Relaxed structures from a DFT study of Rh (Fm-3m); in biaxial tension in (111)

They can include metastable forms, forms that only their symmetry keeps from distorting, and reference structures, such as a clean host or a free molecule. Many lattices were held, and may come from another functional.

The crystal (Rh), relaxed in r2SCAN with its biaxial tensile strain held at 0.8% and its other strains free:
{"group": "R-3m", "cell": {"a": 2.709, "c": 6.554}, "sites": [["Rh", "3a", 0, 0, 0]]}

The crystal (Rh), relaxed in r2SCAN with its biaxial tensile strain held at 2% and its other strains free:
{"group": "R-3m", "cell": {"a": 2.741, "c": 6.511}, "sites": [["Rh", "3a", 0, 0, 0]]}

The crystal (Rh), relaxed in r2SCAN with its biaxial tensile strain held at 4% and its other strains free:
{"group": "R-3m", "cell": {"a": 2.795, "c": 6.444}, "sites": [["Rh", "3a", 0, 0, 0]]}

The crystal (Rh), relaxed in r2SCAN with its biaxial tensile strain held at 6% and its other strains free:
{"group": "R-3m", "cell": {"a": 2.848, "c": 6.375}, "sites": [["Rh", "3a", 0, 0, 0]]}

The crystal (Rh), relaxed in r2SCAN with its biaxial tensile strain held at 8% and its other strains free:
{"group": "R-3m", "cell": {"a": 2.902, "c": 6.305}, "sites": [["Rh", "3a", 0, 0, 0]]}

The crystal (Rh), relaxed in r2SCAN with its biaxial tensile strain held at 10% and its other strains free:
{"group": "R-3m", "cell": {"a": 2.956, "c": 6.229}, "sites": [["Rh", "3a", 0, 0, 0]]}

The crystal (Rh), relaxed in r2SCAN with its biaxial tensile strain held at 12% and its other strains free:
{"group": "R-3m", "cell": {"a": 3.01, "c": 6.146}, "sites": [["Rh", "3a", 0, 0, 0]]}

The crystal (Rh), relaxed in r2SCAN with its biaxial tensile strain held at 16% and its other strains free:
{"group": "R-3m", "cell": {"a": 3.117, "c": 5.952}, "sites": [["Rh", "3a", 0, 0, 0]]}

The crystal (Rh), relaxed in r2SCAN with its biaxial tensile strain held at 14% and its other strains free:
{"group": "R-3m", "cell": {"a": 3.063, "c": 6.056}, "sites": [["Rh", "3a", 0, 0, 0]]}

The crystal (Rh), relaxed in PBEsol with its biaxial tensile strain held at 0.8% and its other strains free:
{"group": "R-3m", "cell": {"a": 2.694, "c": 6.52}, "sites": [["Rh", "3a", 0, 0, 0]]}

The crystal (Rh), relaxed in PBEsol with its biaxial tensile strain held at 2% and its other strains free:
{"group": "R-3m", "cell": {"a": 2.727, "c": 6.479}, "sites": [["Rh", "3a", 0, 0, 0]]}

The crystal (Rh), relaxed in PBEsol with its biaxial tensile strain held at 4% and its other strains free:
{"group": "R-3m", "cell": {"a": 2.78, "c": 6.413}, "sites": [["Rh", "3a", 0, 0, 0]]}

The crystal (Rh), relaxed in PBEsol with its biaxial tensile strain held at 6% and its other strains free:
{"group": "R-3m", "cell": {"a": 2.833, "c": 6.347}, "sites": [["Rh", "3a", 0, 0, 0]]}

The crystal (Rh), relaxed in PBEsol with its biaxial tensile strain held at 8% and its other strains free:
{"group": "R-3m", "cell": {"a": 2.887, "c": 6.277}, "sites": [["Rh", "3a", 0, 0, 0]]}

The crystal (Rh), relaxed in PBEsol with its biaxial tensile strain held at 10% and its other strains free:
{"group": "R-3m", "cell": {"a": 2.94, "c": 6.203}, "sites": [["Rh", "3a", 0, 0, 0]]}

The crystal (Rh), relaxed in PBEsol with its biaxial tensile strain held at 12% and its other strains free:
{"group": "R-3m", "cell": {"a": 2.994, "c": 6.125}, "sites": [["Rh", "3a", 0, 0, 0]]}

The crystal (Rh), relaxed in PBEsol with its biaxial tensile strain held at 16% and its other strains free:
{"group": "R-3m", "cell": {"a": 3.101, "c": 5.931}, "sites": [["Rh", "3a", 0, 0, 0]]}

The crystal (Rh), relaxed in PBEsol with its biaxial tensile strain held at 14% and its other strains free:
{"group": "R-3m", "cell": {"a": 3.047, "c": 6.035}, "sites": [["Rh", "3a", 0, 0, 0]]}

The crystal (Rh), relaxed in RPBE with its biaxial tensile strain held at 0.8% and its other strains free:
{"group": "R-3m", "cell": {"a": 2.747, "c": 6.647}, "sites": [["Rh", "3a", 0, 0, 0]]}

The crystal (Rh), relaxed in RPBE with its biaxial tensile strain held at 2% and its other strains free:
{"group": "R-3m", "cell": {"a": 2.779, "c": 6.606}, "sites": [["Rh", "3a", 0, 0, 0]]}

The crystal (Rh), relaxed in RPBE with its biaxial tensile strain held at 4% and its other strains free:
{"group": "R-3m", "cell": {"a": 2.834, "c": 6.542}, "sites": [["Rh", "3a", 0, 0, 0]]}

The crystal (Rh), relaxed in RPBE with its biaxial tensile strain held at 6% and its other strains free:
{"group": "R-3m", "cell": {"a": 2.888, "c": 6.476}, "sites": [["Rh", "3a", 0, 0, 0]]}

The crystal (Rh), relaxed in RPBE with its biaxial tensile strain held at 8% and its other strains free:
{"group": "R-3m", "cell": {"a": 2.943, "c": 6.409}, "sites": [["Rh", "3a", 0, 0, 0]]}

The crystal (Rh), relaxed in RPBE with its biaxial tensile strain held at 10% and its other strains free:
{"group": "R-3m", "cell": {"a": 2.997, "c": 6.336}, "sites": [["Rh", "3a", 0, 0, 0]]}

The crystal (Rh), relaxed in RPBE with its biaxial tensile strain held at 12% and its other strains free:
{"group": "R-3m", "cell": {"a": 3.052, "c": 6.259}, "sites": [["Rh", "3a", 0, 0, 0]]}

The crystal (Rh), relaxed in RPBE with its biaxial tensile strain held at 16% and its other strains free:
{"group": "R-3m", "cell": {"a": 3.161, "c": 6.072}, "sites": [["Rh", "3a", 0, 0, 0]]}

The crystal (Rh), relaxed in RPBE with its biaxial tensile strain held at 14% and its other strains free:
{"group": "R-3m", "cell": {"a": 3.106, "c": 6.172}, "sites": [["Rh", "3a", 0, 0, 0]]}
